Relaxed structures: amorphous SiO2/HfO2 with an oxide layer of 75% Ba and 25% Ac

Each slab has the added oxide between SiO2 below and HfO2 above. Learned potentials melted, quenched and relaxed it. DFT then relaxed only its middle, for up to 12 steps.

A slab (Ac2Ba6Hf24O105Si24), relaxed in r2SCAN:
161
Lattice="10.5 0 0 0 10.5 0 0 0 30" pbc="T T F"
O 4.412 6.795 5.429
O 7.144 5.593 5.531
O 6.762 8.245 5.569
O 9.366 8.758 5.578
O 7.743 0.365 5.763
O 1.712 7.989 5.76
Si 6.051 6.814 5.944
O 9.973 4.476 6.012
O 1.966 5.513 5.965
Si 2.872 6.86 6.15
Si 7.913 9.271 6.158
O 7.751 3.126 6.308
Si 8.308 4.665 6.334
O 5.55 1.588 6.439
Si 0.274 8.526 6.397
Si 7.18 1.645 6.638
Si 0.908 4.649 6.871
O 0.64 10.018 6.889
O 3.124 0.401 6.99
O 1.903 3.441 7.394
Si 4.538 0.977 7.557
O 5.881 6.712 7.556
O 10.245 7.582 7.597
O 8.402 5.485 7.731
O 3.268 7.054 7.728
O 7.734 9.245 7.807
Si 1.796 0.036 7.86
O 4.245 4.676 7.932
O 7.498 1.3 8.216
O 0.429 5.288 8.304
Si 4.544 6.226 8.314
Si 3.195 3.532 8.406
Si 9.655 6.299 8.382
O 5.365 10.351 8.407
O 4.045 2.17 8.515
O 1.057 1.199 8.754
Si 6.973 10.341 8.765
O 2.264 9.379 8.905
O 2.584 4.236 9.807
O 4.683 6.49 9.882
O 9.324 6.523 9.953
O 1.671 7.04 9.953
Si 1.753 8.642 10.23
Si 0.61 0.781 10.32
O 7.173 9.857 10.282
O 0.406 9.618 10.491
Si 2.002 5.578 10.634
O 9.71 1.486 10.775
O 6.163 1.748 10.775
O 9.028 4.056 10.999
Si 6.264 0.289 11.311
Si 9.547 5.576 11.3
O 1.744 1.246 11.406
O 0.669 5.279 11.463
Si 4.712 6.222 11.5
O 2.641 8.767 11.537
O 4.79 10.176 11.579
Si 9.415 2.727 11.825
O 3.134 5.734 11.81
Ba 4.289 2.823 11.912
O 5.663 5.073 11.981
O 4.928 7.638 12.249
Si 4.012 8.999 12.387
O 9 6.274 12.606
O 7.119 0.134 12.697
Ba 9.141 8.902 12.711
O 0.255 2.864 12.758
O 8.241 2.514 12.902
Si 1.267 1.531 13.021
O 0.421 0.321 13.604
Si 7.283 1.457 13.67
O 2.466 2.185 13.867
O 5.899 2.179 13.941
O 3.663 9.336 13.874
Ba 6.785 5.092 14.293
Ba 1.862 4.687 14.505
O 8.157 0.781 14.878
O 7.827 8.589 14.898
O 4.335 4.519 15.084
Si 7.49 9.949 15.662
O 5.97 10.426 15.911
Ac 4.668 2.165 16.143
Ac 4.082 8.855 16.141
O 5.439 6.822 16.183
Ba 0.056 0.678 16.259
O 6.888 3.398 16.421
O 2.576 6.786 16.588
O 2.513 0.039 16.873
Hf 4.178 5.477 16.859
O 2.728 3.87 16.961
O 8.294 9.879 17.094
Ba 7.571 7.195 17.55
O 5.661 4.877 18.243
O 8.63 5.053 18.226
O 8.607 1.833 18.325
Hf 7.366 3.526 18.325
O 0.671 8.858 18.367
O 6.015 9.138 18.42
O 0.847 1.834 18.536
O 5.975 1.762 18.453
O 0.794 5.29 18.521
Hf 1.833 7.082 18.531
O 3.358 1.845 18.589
Hf 7.314 0.237 18.716
Hf 2.243 0.077 18.873
Hf 2.113 3.539 18.864
O 3.365 5.792 18.934
O 3.282 8.58 18.851
Hf 9.806 5.247 19.921
O 8.965 7.17 19.864
Hf 9.922 1.854 20.012
O 8.863 10.403 19.973
Hf 4.739 1.876 20.098
Hf 4.903 5.189 20.107
Hf 10.1 8.771 20.109
Hf 4.912 8.935 20.052
O 8.791 3.515 20.221
O 3.681 0.097 20.318
O 3.569 3.608 20.306
O 0.889 0.063 20.507
O 6.19 0.128 20.532
O 0.796 3.554 20.498
O 6.135 3.554 20.474
O 5.721 7.064 20.457
O 1.038 7.179 20.483
O 4.954 1.83 22.189
O 10.208 1.829 22.165
O 4.953 5.329 22.188
O 10.207 5.328 22.165
O 4.953 8.829 22.189
O 10.207 8.828 22.165
O 2.236 1.822 22.374
O 7.481 1.831 22.373
O 2.235 5.324 22.372
O 7.48 5.329 22.373
O 2.236 8.825 22.375
O 7.478 8.83 22.375
Hf 1.122 0.074 22.653
Hf 6.366 0.08 22.67
Hf 1.121 3.573 22.65
Hf 6.366 3.579 22.671
Hf 1.121 7.075 22.65
Hf 6.366 7.078 22.671
Hf 3.701 1.823 23.772
Hf 8.958 1.828 23.753
Hf 3.7 5.324 23.77
Hf 8.958 5.327 23.753
Hf 3.701 8.823 23.772
Hf 8.957 8.828 23.753
O 4.996 0.077 24.145
O 10.249 0.078 24.121
O 4.997 3.577 24.146
O 10.252 3.575 24.121
O 4.997 7.075 24.145
O 10.251 7.079 24.12
O 2.553 0.073 24.193
O 7.81 0.081 24.188
O 2.553 3.574 24.188
O 7.812 3.58 24.189
O 2.553 7.073 24.188
O 7.811 7.078 24.187

A slab (Ac2Ba6Hf24O105Si24), relaxed in r2SCAN:
161
Lattice="10.5 0 0 0 10.5 0 0 0 30" pbc="T T F"
O 4.008 6.889 5.421
O 1.86 5.415 5.547
O 0.987 2.714 5.559
O 1.375 8.033 5.604
O 0.278 0.039 5.751
O 5.607 4.732 5.791
O 6.736 7.254 5.805
Si 2.464 6.873 6.017
O 9.162 8.438 5.958
O 5.872 1.86 6.142
Si 5.41 6.345 6.115
Si 0.933 4.253 6.18
O 9.908 4.815 6.286
Si 0.179 8.973 6.258
Si 1.073 1.298 6.41
O 6.916 9.828 6.404
O 2.594 0.757 6.631
Si 6.163 3.413 6.608
O 7.766 3.491 6.627
Si 7.649 8.38 6.596
Si 6.219 0.589 7.139
Si 8.824 4.387 7.426
O 2.664 7.051 7.637
O 1.383 4.031 7.71
O 5.21 6.527 7.713
O 4.829 0.07 7.835
O 0.527 1.597 7.94
O 0.377 8.959 7.856
Si 3.307 0.58 8.086
O 5.564 3.476 8.109
O 8.032 5.595 8.106
O 7.77 8.082 8.207
O 7.292 1.156 8.251
Si 3.836 6.4 8.564
O 3.392 2.081 8.709
Si 0.557 3.048 8.688
O 9.531 3.603 8.666
O 3.46 4.846 8.687
Si 4.21 3.451 8.972
O 2.446 10.055 9.049
Si 7.805 6.824 9.219
Si 1.096 9.268 9.285
Si 7.263 0.718 9.857
O 3.918 7.017 9.991
O 8.525 10.203 9.969
O 9.179 6.716 10.108
O 0.909 3.025 10.219
O 6.725 7.468 10.331
O 1.394 8.039 10.333
O 0.464 10.339 10.314
O 6.106 10.155 10.416
O 4.543 3.519 10.58
O 7.019 4.684 10.656
O 7.398 1.952 10.809
Si 9.597 10.209 11.144
Si 6.234 8.766 11.241
Ac 9.141 3.506 11.447
Si 5.711 4.307 11.439
Si 4.178 6.981 11.557
Si 9.319 7.099 11.683
O 4.731 8.454 11.815
Si 1.468 7.742 11.927
O 9.477 8.723 11.855
O 5.1 5.767 12.083
O 9.635 0.879 12.213
Ba 1.921 1.807 12.183
O 0.301 6.645 12.213
O 2.758 6.827 12.318
O 8.349 6.174 12.554
O 7.015 8.717 12.68
O 5.809 3.452 12.828
O 1.434 8.941 13.022
O 0.375 3.513 13.105
Hf 6.958 6.937 13.838
O 3.268 0.121 13.898
Ba 1.434 5.263 14.316
Si 1.962 9.827 14.321
Ba 8.586 10.498 14.286
Si 5.913 3.488 14.449
O 0.764 0.323 14.818
O 6.456 5.021 14.848
O 5.377 7.496 14.929
O 6.907 2.314 14.971
O 8.354 7.575 14.956
O 4.466 3.247 15.186
O 2.237 8.971 15.713
Ba 4.83 10.397 15.812
O 1.777 3.797 16.435
O 9.643 9.468 16.473
Hf 5.293 6.513 16.623
O 3.178 6.082 16.653
O 0.433 6.603 16.679
Hf 9.151 7.624 16.807
Hf 0.827 0.124 16.928
Hf 3.563 3.037 17.001
O 2.618 1.185 17.088
Ba 7.669 3.573 17.111
O 7.121 7.069 17.312
Hf 2.555 7.819 17.39
O 4.512 8.144 17.631
O 5.32 4.662 17.65
O 5.186 1.745 17.935
Hf 1.28 5.053 17.892
O 10.265 1.228 18.164
O 9.943 4.495 18.315
O 1.381 9.267 18.357
O 2.911 3.944 18.78
O 9.221 7.962 18.802
O 1.784 6.791 18.995
O 7.599 10.453 19.296
O 7.768 2.535 19.63
O 7.186 5.107 19.585
Hf 6.013 1.222 19.664
Hf 5.182 4.643 19.714
Ac 6.699 8.107 19.734
Hf 9.206 1.036 19.846
Hf 0.322 8.003 19.873
Ba 2.279 1.516 20.015
Hf 8.972 4.447 20.083
O 5.162 10.066 20.403
O 4.997 2.801 20.515
O 10.195 2.783 20.545
O 4.987 6.374 20.462
O 10.35 9.915 20.532
O 10.081 6.203 20.559
O 3.529 1.073 22.169
O 8.779 1.076 22.158
O 3.529 4.572 22.169
O 8.783 4.578 22.155
O 3.525 8.08 22.17
O 8.779 8.087 22.155
O 0.811 1.077 22.36
O 6.057 1.074 22.363
O 0.811 4.575 22.357
O 6.057 4.577 22.355
O 0.808 8.079 22.362
O 6.055 8.077 22.356
Hf 4.944 2.825 22.649
Hf 10.196 2.825 22.64
Hf 4.942 6.326 22.65
Hf 10.198 6.326 22.638
Hf 10.194 9.829 22.643
Hf 4.94 9.826 22.652
Hf 7.534 1.075 23.745
Hf 7.533 4.577 23.74
Hf 7.532 8.078 23.741
Hf 2.28 1.074 23.755
Hf 2.28 4.572 23.753
Hf 2.279 8.076 23.756
O 3.577 2.822 24.125
O 8.828 2.828 24.111
O 3.578 6.325 24.125
O 8.83 6.329 24.108
O 3.576 9.825 24.131
O 8.828 9.829 24.118
O 1.133 2.826 24.176
O 6.388 2.83 24.171
O 1.135 6.324 24.171
O 6.389 6.328 24.169
O 1.133 9.827 24.176
O 6.387 9.824 24.174

A slab (Ac2Ba6Hf24O105Si24), relaxed in r2SCAN:
161
Lattice="10.5 0 0 0 10.5 0 0 0 30" pbc="T T F"
O 7.545 0.778 5.439
O 10.329 0.141 5.555
O 1.851 8.677 5.667
O 4.796 1.503 5.783
O 2.276 0.732 5.933
O 2.401 5.958 5.885
O 6.737 3.185 5.951
Si 8.825 0.057 6.167
Si 6.364 1.635 6.196
O 4.416 7.71 6.168
O 8.548 8.969 6.162
Si 2.773 7.508 6.32
Si 1.202 10.078 6.26
O 2.776 3.269 6.443
O 6.147 5.694 6.362
Si 3.366 1.736 6.55
O 0.393 4.509 6.899
Si 2.027 4.667 6.852
Si 6.69 4.343 7.063
O 9.346 6.672 7.103
Si 5.548 6.995 7.124
Si 8.456 7.984 7.428
O 8.212 4.478 7.606
O 6.854 7.806 7.636
O 8.913 0.657 7.699
Si 9.656 5.201 7.714
O 6.475 1.238 7.778
O 2.497 7.604 7.92
O 0.888 9.844 7.85
O 3.584 1.217 8.065
O 5.593 3.934 8.205
O 2.55 5.073 8.341
O 4.798 6.534 8.484
O 9.142 8.653 8.732
Si 7.773 1.135 8.761
Si 3.217 6.475 8.83
Si 0.05 9.358 9.153
O 10.115 5.268 9.262
O 7.942 2.511 9.443
Si 3.521 1.37 9.674
Si 5.535 3.815 9.842
O 0.501 7.956 9.916
O 7.758 0.044 9.971
O 0.134 0.239 10.06
O 4.828 2.297 10.138
O 2.103 2.083 10.188
O 7.084 4.407 10.349
O 3.06 6.883 10.338
O 3.494 10.382 10.294
Si 10.196 6.557 10.418
O 10.061 2.948 10.476
Si 8.466 3.467 10.615
Si 0.598 1.688 10.719
O 4.661 4.751 10.769
O 8.764 6.56 11.065
Ac 6.253 6.789 11.461
O 0.823 6.217 11.6
Si 7.877 10.246 11.582
Si 2.207 7.121 11.674
Si 3.436 9.709 11.815
O 4.617 8.647 11.998
O 2.074 8.713 12.007
O 7.217 8.917 12.041
O 7.07 1.047 12.21
O 8.287 3.386 12.238
O 0.638 1.597 12.359
O 9.33 10.322 12.367
O 3.082 6.304 12.785
O 3.512 0.421 12.867
Ba 3.996 3.224 12.882
Si 7.576 2.247 13.182
Si 10.125 0.813 13.385
O 6.404 5.658 13.553
O 8.896 1.756 14.049
O 6.351 2.582 14.117
Ba 5.558 9.909 14.056
Ba 9.938 5.165 14.257
Si 3.123 6.41 14.403
O 0.377 0.267 14.694
O 3.925 5.089 14.928
O 1.621 6.488 14.962
O 4.089 7.593 14.996
O 7.046 7.911 14.983
O 0.8 3.203 15.315
Hf 5.809 6.242 15.271
Ba 1.607 8.812 16.098
Hf 0.649 1.621 16.353
Ba 7.244 2.378 16.622
O 6.312 4.82 16.576
O 2.449 0.756 16.69
O 10.066 5.304 16.832
Hf 7.502 8.581 16.752
O 6.276 10.232 16.869
Ba 2.279 4.664 16.984
O 9.534 8.206 16.977
O 9.435 0.981 17.217
O 6.251 7.211 17.387
Hf 10.089 6.662 18.102
O 1.243 2.567 18.257
O 1.565 6.821 18.44
Hf 6.472 5.46 18.529
O 7.758 3.933 18.619
Hf 2.634 0.62 18.699
O 7.708 9.283 18.721
O 0.907 10.135 18.781
O 4.648 1.685 18.87
O 4.461 4.819 18.865
O 3.889 9.55 18.941
Hf 5.845 10.446 18.906
Hf 9.446 0.052 19.083
O 8.395 6.555 19.202
O 7.375 1.255 19.316
Ac 3.587 7.077 20
O 5.949 6.808 20.071
O 9.778 1.659 20.206
Hf 0.857 2.968 20.238
Hf 4.221 3.218 20.163
Hf 8.02 2.92 20.252
Hf 7.591 8.051 20.334
O 2.533 1.738 20.413
O 6.095 3.812 20.717
O 9.682 4.143 20.699
O 2.495 4.335 20.666
O 9.313 9.28 20.689
O 6.106 9.501 20.705
O 0.786 2.939 22.365
O 4.287 2.939 22.362
O 7.79 2.941 22.36
O 0.779 8.191 22.358
O 4.288 8.189 22.358
O 7.798 8.191 22.358
O 7.79 0.217 22.549
O 7.787 5.467 22.549
O 0.786 0.218 22.552
O 4.288 0.214 22.553
O 0.785 5.465 22.554
O 4.286 5.464 22.555
Hf 2.534 4.35 22.847
Hf 9.535 4.348 22.845
Hf 6.037 4.351 22.844
Hf 2.535 9.603 22.841
Hf 6.04 9.602 22.839
Hf 9.538 9.599 22.843
Hf 0.786 1.684 23.947
Hf 4.288 1.686 23.944
Hf 7.79 1.684 23.943
Hf 0.784 6.938 23.942
Hf 4.287 6.937 23.941
Hf 7.789 6.937 23.94
O 2.537 2.979 24.32
O 6.039 2.979 24.315
O 9.533 2.977 24.319
O 2.533 8.23 24.309
O 6.04 8.229 24.309
O 9.538 8.228 24.32
O 2.537 0.538 24.368
O 6.038 0.537 24.367
O 9.537 0.533 24.37
O 2.535 5.79 24.369
O 6.037 5.789 24.368
O 9.534 5.785 24.37

A slab (Ac2Ba6Hf24O105Si24), relaxed in r2SCAN:
161
Lattice="10.5 0 0 0 10.5 0 0 0 30" pbc="T T F"
O 3.939 5.173 5.415
O 6.318 6.711 5.392
O 1.421 1.264 5.646
O 8.316 8.392 5.571
O 9.181 1.003 5.713
O 1.202 4.577 5.711
O 3.978 0.631 5.847
O 0.269 9.429 5.847
O 8.992 4.563 5.909
O 10.44 6.802 5.919
O 5.67 9.144 5.879
O 6.534 1.057 6.071
Si 5.37 5.598 6.084
Si 0.126 0.5 6.23
O 6.305 4.277 6.24
Si 6.825 8.054 6.154
Si 2.709 4.539 6.303
Si 9.786 8.22 6.277
Si 10.389 5.257 6.391
Si 5.329 0.082 6.521
Si 2.78 1.459 6.515
O 3.137 3.019 6.6
Si 7.97 1.132 6.794
Si 7.769 4.099 6.899
O 8.038 2.604 7.429
O 4.993 6.322 7.485
O 2.613 5.385 7.687
O 0.086 0.824 7.842
O 7.034 8.044 7.783
O 9.595 8.329 7.893
O 8.042 10.459 7.906
O 2.591 0.856 8.016
O 10.423 5.112 8.026
O 5.168 0.045 8.145
O 7.86 4.992 8.249
Si 3.793 6.082 8.528
Si 8.206 8.943 8.471
Si 1.27 0.757 8.943
O 3.091 7.505 8.941
Si 9.235 4.966 9.118
Si 4.116 0.471 9.256
O 1.38 9.701 9.436
O 4.476 5.293 9.752
O 4.028 1.889 9.923
O 1.372 1.917 10.002
Si 2.526 8.625 9.997
O 8.101 8.723 10.049
O 9.146 6.288 10.084
O 3.795 9.694 10.121
O 9.229 3.72 10.153
O 6.561 6.622 10.664
O 6.667 4.006 10.844
Si 8.045 7.264 10.807
Si 5.619 5.299 10.94
Si 2.696 2.244 11.01
Si 8.071 3.317 11.233
O 8.095 1.684 11.411
O 2.766 3.757 11.405
O 2.126 7.958 11.355
O 2.791 1.187 12.16
O 4.922 5.367 12.358
O 8.289 7.543 12.366
Ac 2.188 5.808 12.615
O 8.44 3.491 12.887
Si 8.48 1.757 13.026
O 10.239 5.989 13.16
O 9.981 1.373 13.452
Si 9.429 7.36 13.586
Ba 2.182 9.55 13.605
O 0.907 3.666 13.758
O 7.349 1.118 13.92
O 10.285 8.626 13.897
Ba 3.948 2.812 14.021
Ba 5.794 6.985 14.142
O 3.249 7.087 14.247
O 4.759 0.317 14.4
Si 0.584 2.208 14.406
Hf 9.588 4.688 14.699
O 8.557 6.679 14.823
O 1.786 1.295 14.86
Si 6.183 0.664 15.062
O 5.248 4.935 15.646
O 10.158 2.743 15.674
O 5.913 2.12 15.83
O 8.053 4.378 16.042
O 6.793 10.006 15.966
O 0.323 5.346 16.061
Hf 6.294 3.859 16.875
Ba 3.239 6.592 16.865
Ba 3.52 0.436 16.953
Ba 8.941 0.472 17.013
O 2.489 2.84 17.19
Hf 0.74 3.775 17.339
Ac 8.755 6.755 17.443
O 1.903 8.801 17.354
O 7.393 2.205 18.325
O 4.844 4.773 18.361
O 2 5.005 18.423
O 9.561 8.831 18.35
O 10.233 2.34 18.451
O 7.302 5.052 18.538
O 9.991 5.006 18.607
O 4.735 1.929 18.672
O 4.168 8.786 18.756
Hf 3.419 3.452 18.979
Hf 8.56 3.553 19.232
Hf 2.216 8.923 19.212
O 1.926 0.426 19.437
O 7.23 7.729 19.432
O 7.175 10.281 19.929
O 1.838 7.128 19.973
Hf 6.104 1.573 20.104
Hf 5.613 8.782 20.146
Hf 8.831 8.851 20.132
Hf 0.654 1.696 20.243
Hf 5.888 5.162 20.159
Hf 0.805 5.489 20.185
O 1.855 3.361 20.258
O 7.097 3.446 20.58
O 9.732 6.986 20.631
O 4.762 0.08 20.725
O 9.835 0.103 20.661
O 4.581 3.681 20.686
O 4.916 6.903 20.671
O 9.864 3.473 20.751
O 0.655 1.764 22.319
O 5.906 1.765 22.321
O 0.656 5.274 22.317
O 5.906 5.27 22.32
O 0.657 8.771 22.318
O 5.906 8.771 22.32
O 3.378 1.774 22.514
O 8.628 1.775 22.514
O 3.379 5.274 22.515
O 8.627 5.274 22.513
O 3.378 8.773 22.514
O 8.63 8.772 22.514
Hf 4.494 0.023 22.803
Hf 9.744 0.024 22.802
Hf 4.493 3.524 22.807
Hf 9.741 3.525 22.803
Hf 4.493 7.025 22.804
Hf 9.744 7.024 22.802
Hf 1.908 1.771 23.903
Hf 7.158 1.771 23.905
Hf 1.907 5.273 23.903
Hf 7.158 5.273 23.905
Hf 1.908 8.772 23.903
Hf 7.16 8.772 23.904
O 0.614 0.023 24.275
O 3.055 0.023 24.327
O 5.866 0.024 24.276
O 8.306 0.022 24.327
O 0.615 3.525 24.273
O 3.055 3.523 24.331
O 5.865 3.523 24.278
O 8.306 3.525 24.33
O 0.614 7.025 24.275
O 3.055 7.023 24.328
O 5.865 7.027 24.276
O 8.307 7.021 24.329

A slab (Ac2Ba6Hf24O105Si24), relaxed in r2SCAN:
161
Lattice="10.5 0 0 0 10.5 0 0 0 30" pbc="T T F"
O 1.486 5.811 5.3
O 1.448 0.438 5.593
O 2.027 2.975 5.556
O 0.643 8.482 5.656
O 9.312 0.175 5.974
O 3.98 1.221 5.971
Si 1.259 4.335 6.013
O 6.756 0.891 6.136
O 10.128 4.132 6.053
Si 1.515 7.2 6.209
O 5.111 9.277 6.217
Si 0.287 9.986 6.215
Si 2.407 1.551 6.289
O 3.102 7.544 6.423
Si 5.26 0.381 6.542
Si 8.188 0.898 6.949
Si 4.492 8.036 7.101
O 7.865 5.227 7.229
O 8.543 2.497 7.275
Si 9.067 4.085 7.308
O 5.612 6.841 7.296
O 1.867 4.511 7.516
O 0.76 6.857 7.615
O 0.387 9.993 7.839
O 2.063 1.444 7.92
O 5.217 0.581 8.142
Si 6.961 6.324 8.095
O 8.077 10.421 8.294
Si 0.943 5.465 8.436
O 7.754 7.709 8.527
O 10.018 4.666 8.559
O 4.125 8.691 8.557
Si 0.948 0.635 8.84
O 10.36 1.789 9.269
Si 7.774 9.176 9.303
Si 4.861 9.972 9.25
O 6.478 5.426 9.411
O 8.015 3.287 9.773
O 6.235 9.319 9.811
O 1.502 5.751 9.887
O 1.645 0.134 10.204
Si 9.405 2.6 10.389
Si 6.814 4.139 10.477
O 4.237 10.443 10.608
O 5.521 3.054 10.706
O 8.601 9.189 10.671
O 3.648 4.705 10.941
O 10.204 3.855 11.09
Si 2.859 0.389 11.244
Si 2.322 5.604 11.255
O 8.999 1.532 11.462
O 3.089 1.986 11.559
Si 4.158 3.288 11.588
Ba 5.679 7.083 11.554
O 2.709 7.157 11.587
O 7.052 4.746 11.924
Si 8.609 8.955 12.345
O 1.63 4.768 12.442
O 2.519 9.835 12.444
O 10.205 8.53 12.52
Si 0.005 4.447 12.596
O 7.647 7.753 12.757
Si 2.793 8.21 12.873
O 10.051 5.981 13.001
Ba 0.293 0.96 13.149
O 4.412 3.586 13.157
Ba 7.384 2.021 13.342
O 4.247 8.056 13.44
O 8.5 10.2 13.36
O 9.936 3.424 13.656
Si 0.022 7.415 13.658
O 1.629 7.717 13.902
O 5.03 1.49 14.43
Si 4.339 2.941 14.675
Ba 7.759 5.68 14.725
O 9.735 7.557 15.049
O 2.833 2.62 15.233
O 6.338 9.966 15.309
O 0.07 0.8 15.624
Si 5.188 0.454 15.729
O 5.248 3.788 15.684
O 3.684 10.286 15.758
O 7.943 2.451 15.885
Ba 4.157 7.652 16.026
O 2.614 5.641 16.137
Ac 8.443 9.468 16.204
O 6.724 7.577 16.434
Hf 1.935 0.44 16.512
O 0.171 4.122 16.536
Hf 2.139 3.91 16.67
Hf 9.651 2.365 16.921
O 5.55 1.255 17.099
O 6.976 5.113 17.207
O 1.284 9.264 17.17
Hf 6.583 3.187 17.326
Ba 0.553 6.684 17.33
O 1.213 2.049 17.499
O 9.072 0.664 18.109
Hf 6.843 6.846 18.224
O 8.476 3.323 18.302
O 8.66 7.65 18.335
O 3.021 0.501 18.401
O 3.173 7.669 18.518
O 2.871 3.776 18.589
Hf 2.016 9.226 19.133
O 5.676 2.97 19.158
O 5.832 8.421 19.233
Hf 1.863 2.01 19.421
O 5.372 5.776 19.37
O 10.271 5.543 19.488
Ac 5.239 0.52 19.845
O 0.648 8.03 19.752
O 0.883 0.266 19.913
O 0.126 2.663 20.03
Hf 9.411 0.629 20.122
Hf 9.153 4.053 20.093
Hf 4.274 4.166 20.061
Hf 4.306 7.389 20.127
Hf 9.408 7.361 20.211
O 3.395 9.253 20.648
O 8.553 9.34 20.63
O 8.171 2.131 20.71
O 3.393 2.283 20.68
O 3.183 5.752 20.726
O 8.077 5.786 20.679
O 4.373 0.515 22.326
O 9.62 0.524 22.314
O 4.377 4.017 22.324
O 9.622 4.022 22.318
O 4.377 7.509 22.329
O 9.624 7.519 22.319
O 1.846 0.51 22.51
O 7.092 0.525 22.518
O 1.847 4.009 22.512
O 7.095 4.027 22.523
O 1.851 7.508 22.517
O 7.095 7.521 22.521
Hf 2.963 2.261 22.804
Hf 8.208 2.274 22.803
Hf 2.965 5.758 22.807
Hf 8.21 5.773 22.807
Hf 2.963 9.261 22.809
Hf 8.208 9.274 22.801
Hf 0.373 0.512 23.898
Hf 5.624 0.52 23.912
Hf 0.374 4.01 23.902
Hf 5.624 4.02 23.914
Hf 0.375 7.51 23.903
Hf 5.626 7.517 23.916
O 1.522 2.258 24.325
O 4.33 2.269 24.281
O 6.773 2.271 24.334
O 9.581 2.27 24.274
O 1.519 5.757 24.326
O 4.327 5.761 24.289
O 6.772 5.773 24.34
O 9.578 5.768 24.28
O 1.518 9.26 24.326
O 4.327 9.267 24.288
O 6.77 9.271 24.331
O 9.577 9.274 24.273

A slab (Ac2Ba6Hf24O105Si24), relaxed in r2SCAN:
161
Lattice="10.5 0 0 0 10.5 0 0 0 30" pbc="T T F"
O 3.78 10.468 5.279
O 1.109 0.936 5.358
O 6.567 9.819 5.538
O 9.047 0.356 5.569
O 8.426 7.992 5.696
Si 2.573 0.771 6.039
Si 8.095 9.594 6.07
Si 10.237 1.318 6.193
O 10.096 2.97 6.203
O 6.473 6.124 6.195
Si 5.128 10.182 6.203
O 3.135 2.263 6.377
O 8.878 5.301 6.442
Si 7.968 6.648 6.552
O 5.051 3.951 6.723
O 5.435 1.147 6.885
O 4.681 8.892 7.088
Si 4.541 2.48 7.173
Si 9.962 4.317 7.165
Si 5.628 5.337 7.346
O 0.673 5.413 7.445
O 2.347 10.496 7.474
O 10.433 0.871 7.748
O 8.275 9.634 7.683
O 2.32 7.533 7.863
O 4.578 6.407 7.953
O 7.896 7.128 8.121
Si 3.906 7.888 8.102
Si 0.96 6.769 8.339
O 10.276 7.886 8.326
O 6.603 4.826 8.544
Si 1.273 0.52 8.579
O 9.624 3.639 8.612
Si 8.754 8.41 8.635
O 4.354 2.448 8.78
O 1.865 1.822 9.344
O 4.076 8.552 9.534
Si 3.118 2.737 9.77
O 2.677 4.269 9.828
O 0.902 9.994 9.75
O 1.134 6.323 9.928
O 8.46 8.861 10.127
Si 9.426 3.622 10.22
Si 6.73 4.98 10.159
O 8.258 4.659 10.583
O 6.456 6.48 10.696
O 8.976 2.153 10.768
Si 1.59 5.026 10.782
O 5.722 3.935 10.877
O 0.296 4.055 10.984
Ac 4.574 10.154 11.147
O 3.683 2.248 11.213
Si 0.951 9.975 11.37
Si 8.879 8.89 11.68
Si 5.092 2.891 11.943
O 10.476 8.769 11.864
O 0.308 0.85 12.028
O 2.375 9.813 11.983
Si 9.227 1.311 12.132
Si 6.656 7.185 12.147
O 2.287 5.245 12.241
O 8.409 10.374 12.217
O 5.959 1.621 12.29
O 5.837 8.55 12.267
O 8.219 7.648 12.427
O 4.389 3.711 13.153
O 6.371 6.093 13.287
O 8.98 2.152 13.457
Si 3.196 4.761 13.558
O 4.043 0.034 13.892
Ba 2.114 1.493 14.141
O 3.929 6.114 14.093
Ba 2.53 8.373 14.37
Ac 6.226 10.254 14.441
Si 5.49 6.439 14.629
O 2.367 4.032 14.705
Si 9.049 2.171 15.129
O 5.607 7.972 15.055
O 10.187 1.039 15.505
O 9.489 3.616 15.627
O 7.633 1.575 15.675
O 5.965 5.492 15.808
O 0.566 8.67 16.329
O 3.055 7.704 16.547
Ba 8.314 5.576 16.814
O 5.823 10.368 16.805
Ba 1.131 3.83 17.129
Hf 0.102 10.351 17.142
O 1.908 0.654 17.229
Ba 4.617 4.023 17.217
Hf 6.986 1.186 17.666
O 7.389 3.264 17.799
Hf 1.715 7.581 17.912
Ba 5.154 8.078 17.881
O 8.543 10.304 17.959
O 2.924 5.821 18.242
O 0.213 6.117 18.153
O 5.024 1.778 18.468
O 10.165 2.428 18.875
O 0.093 9.07 18.861
Hf 3.196 0.717 18.956
O 2.493 2.576 18.992
O 5.478 5.594 18.984
O 2.749 9.147 18.992
O 8.461 5.435 19.444
Hf 8.349 3.301 19.582
O 7.312 1.457 19.758
O 7.21 7.924 19.795
Hf 8.687 9.289 19.802
Hf 3.339 5.66 20.161
Hf 10.453 5.842 20.175
O 1.713 7.158 20.221
O 1.568 4.54 20.305
O 1.748 0.605 20.428
Hf 0.977 2.56 20.376
Hf 5.527 2.314 20.454
Hf 6.557 6.045 20.491
Hf 1.177 9.173 20.57
O 4.384 0.696 20.78
O 6.873 3.921 20.771
O 9.752 7.704 20.842
O 9.687 0.092 20.888
O 4.258 3.928 20.862
O 9.809 3.896 20.939
O 4.571 7.099 20.877
O 0.492 2.209 22.514
O 5.745 2.209 22.52
O 0.495 5.705 22.512
O 5.744 5.711 22.521
O 0.494 9.206 22.514
O 5.747 9.206 22.518
O 3.219 2.212 22.716
O 8.465 2.21 22.708
O 3.218 5.713 22.715
O 8.467 5.713 22.707
O 3.217 9.213 22.716
O 8.469 9.21 22.708
Hf 4.333 0.462 23.007
Hf 9.582 0.462 22.996
Hf 4.333 3.963 23.005
Hf 9.582 3.961 22.994
Hf 4.331 7.464 23.006
Hf 9.583 7.461 22.995
Hf 1.746 2.211 24.1
Hf 6.999 2.209 24.102
Hf 1.745 5.709 24.101
Hf 7.001 5.711 24.102
Hf 1.744 9.21 24.102
Hf 7.001 9.207 24.102
O 0.453 0.46 24.469
O 2.893 0.462 24.531
O 5.707 0.46 24.477
O 8.148 0.46 24.523
O 0.452 3.961 24.468
O 2.894 3.961 24.528
O 5.706 3.963 24.477
O 8.146 3.961 24.52
O 0.452 7.461 24.469
O 2.891 7.461 24.529
O 5.705 7.465 24.476
O 8.149 7.459 24.525
